Relaxed structures from a DFT study of gaseous MoO2H2; name: dihydridodioxomolybdenum

They can include metastable forms and fragments. An ion may have rearranged or come apart. Learned potentials proposed many of the starting structures.

The neutral form of Mo(O)2H2 (2 H, 1 Mo and 2 O atoms, singlet), relaxed in ωB97X-D3(BJ):
5
pbc="F F F"
Mo -0.034 -0.014 0.011
O 1.181 -0.91 -0.677
O 0.478 1.558 0.146
H -0.269 -0.609 1.603
H -1.356 -0.026 -1.082

The cation of Mo(O)2H2 (2 H, 1 Mo and 2 O atoms, charge +1, doublet), relaxed in ωB97X-D3(BJ):
5
pbc="F F F"
Mo -0.537 0.013 -0.621
O 0.529 -0.752 -1.569
O 0.171 0.956 0.737
H 0.973 1.092 1.262
H -1.136 -1.309 0.191

The anion of Mo(O)2H2 (2 H, 1 Mo and 2 O atoms, charge -1, doublet), relaxed in ωB97X-D3(BJ):
5
pbc="F F F"
Mo 0.138 0.064 -0.034
O 1.395 -0.937 -0.638
O 0.348 1.75 0.216
H -0.555 -0.659 1.392
H -1.326 -0.218 -0.937
